Relaxed surfaces of BGaAs2 (I-42d)

Miller indices refer to the conventional cell with roughly a = 5.2 Å, c = 10.3 Å. A slab's termination, or an adsorbate's site, needn't be the most stable one. Unless it was free, the lattice is the bulk crystal's, which may come from another functional.

A (110) slab (12 As, 6 B and 6 Ga atoms), relaxed in r2SCAN:
24
Lattice="6.3205 0 0 -1.9268 6.0196 0 0 0 23.6406" pbc="T T F"
As 0.219 2.423 6.739
As 1.999 5.118 7.203
Ga 6.117 0.158 7.497
B 1.916 3.085 7.613
As 3.193 2.083 8.808
Ga -0.854 2.967 8.919
B 1.294 6.009 9.018
As -0.696 5.369 9.261
As 2.44 5.4 10.694
Ga 2.267 2.997 10.893
B -1.859 5.972 10.931
As 0.022 2.063 11.028
As -0.941 5.073 12.612
B -0.895 2.962 12.71
Ga 1.303 6.007 12.748
As 3.403 2.39 12.947
As 0.267 2.359 14.38
B 2.258 2.999 14.623
Ga -1.818 5.977 14.721
As 2.23 5.093 14.832
B 2.88 0.075 16.027
Ga 5.154 3.168 16.143
As 2.963 2.108 16.438
As -0.745 5.433 16.901

A (102) slab (24 As, 12 B and 12 Ga atoms), relaxed in r2SCAN:
48
Lattice="5.2697 0 0 0 14.6742 0 0 0 23.4855" pbc="T T F"
As 1.378 4.068 6.762
As 0.92 0.042 7.001
As 1.619 7.405 6.964
As 1.203 10.731 7.217
Ga 2.324 1.948 7.46
Ga 2.358 12.827 7.505
B 2.367 5.632 7.615
B 2.408 9.15 7.717
As 4.037 9.352 8.845
Ga 0.123 3.666 8.886
Ga 0.087 7.328 8.891
B 0.032 11.016 8.984
As 4.284 12.841 8.958
B 0.099 14.655 8.974
As 4.058 1.635 9.149
As 3.782 5.501 9.053
As 1.388 0.14 10.647
B 2.717 1.788 10.817
As 1.66 3.617 10.802
As 1.099 10.947 10.815
Ga 2.699 12.774 10.824
B 2.722 5.441 10.891
Ga 2.678 9.099 10.871
As 1.386 7.066 10.955
As 4.021 5.6 12.531
Ga 0.043 3.567 12.614
B 0.088 7.225 12.595
As 3.734 1.718 12.67
As 4.295 9.049 12.684
B 0.082 10.878 12.668
Ga 0.064 14.566 12.661
As 4.023 12.526 12.839
As 1.423 11.031 14.336
As 1.147 7.164 14.433
B 2.667 1.649 14.502
B 2.733 12.684 14.512
As 1.649 14.499 14.527
As 1.402 3.314 14.64
Ga 2.721 5.338 14.595
Ga 2.758 8.999 14.599
B 5.042 3.516 15.769
B 5.001 7.033 15.871
Ga 4.959 10.718 16.026
Ga 4.993 14.512 15.981
As 3.838 1.934 16.268
As 4.254 5.26 16.522
As 3.555 12.624 16.484
As 4.013 8.598 16.724

A (116) slab (28 As, 14 B and 14 Ga atoms), relaxed in r2SCAN with the first 24 atoms held:
56
Lattice="7.4525 0 0 0 12.2894 0 0 0 23.6947" pbc="T T F"
Ga 0 2.121 10.066
B 3.726 2.121 10.066
Ga 1.863 8.265 10.066
B 5.589 8.265 10.066
As 0.192 4.521 10.373
As 1.671 10.665 10.373
As 3.534 4.171 10.533
As 5.782 10.315 10.533
B 1.863 4.876 11.614
Ga 5.589 4.876 11.614
B 0 11.021 11.614
Ga 3.726 11.021 11.614
As 3.919 1.131 11.921
As 5.397 7.276 11.921
As 7.26 0.781 12.081
As 2.056 6.926 12.081
Ga 1.863 1.486 13.162
B 5.589 1.486 13.162
Ga 0 7.631 13.162
B 3.726 7.631 13.162
As 1.671 3.886 13.469
As 0.192 10.031 13.469
As 5.782 3.536 13.629
As 3.534 9.681 13.629
As 1.583 5.316 7.057
As 0.28 11.461 7.057
Ga 0.916 3.029 7.404
As 5.789 4.865 7.362
Ga 0.947 9.174 7.404
As 3.527 11.009 7.362
B 6.272 2.999 7.725
B 3.044 9.144 7.725
Ga 3.626 5.347 8.364
Ga 5.69 11.491 8.364
B 0.022 5.548 8.487
B 1.841 11.692 8.487
As 2.057 1.431 8.944
As 5.381 1.637 8.862
As 7.258 7.576 8.944
As 3.934 7.782 8.862
B 0.061 4.129 14.728
B 1.802 10.274 14.728
Ga 3.732 4.188 14.769
Ga 5.584 10.332 14.769
As 5.267 0.499 15.049
As 4.049 6.644 15.049
As 1.905 0.034 15.219
As 7.411 6.179 15.219
B 3.447 1.165 15.768
B 5.869 7.309 15.768
Ga 7.381 1.239 15.981
Ga 1.934 7.383 15.981
As 3.11 2.876 16.748
As 0.611 3.364 16.707
As 6.206 9.021 16.748
As 1.252 9.508 16.707

A (211) slab (20 As, 10 B and 10 Ga atoms), relaxed in r2SCAN with the first 16 atoms held:
40
Lattice="6.3205 0 0 -0.2701 9.7681 0 0 0 24.8974" pbc="T T F"
As 5.041 2.837 10.365
Ga 6.05 8.347 10.414
As 3.808 9.259 10.583
B 5.087 4.854 10.989
As 3.071 5.479 11.038
B 4.124 1.361 11.563
As 2.108 1.839 11.968
Ga 2.89 7.636 12.137
Ga 1.927 4.143 12.711
As 0.647 8.402 12.661
As 6.004 5.056 12.879
B 0.963 0.65 13.285
As 5.268 1.275 13.335
B 6.05 6.925 13.859
As 4.035 7.404 14.265
Ga 5.087 3.432 14.433
As 4.221 0.342 7.268
B 5.62 9.131 7.727
As 2.621 7.032 7.878
Ga 4.993 7.127 7.896
As 1.806 3.818 8.084
Ga 3.806 2.526 8.299
B 2.81 8.982 8.682
As 0.882 9.764 8.758
B 2.005 5.561 9.252
As -0.061 5.995 9.649
Ga 1.014 2.2 9.757
As 2.837 4.193 14.859
Ga 3.916 9.689 15.073
As 1.954 0.901 15.186
B 2.932 6.095 15.632
As 0.895 6.906 15.683
B 2.023 2.786 16.119
Ga 0.342 9.187 16.49
As 0.058 3.25 16.587
Ga 5.741 5.505 16.958
B 4.913 2.106 17.302
As 4.858 0.087 17.495
As 3.498 5.661 17.673
As 3.211 3.067 17.868
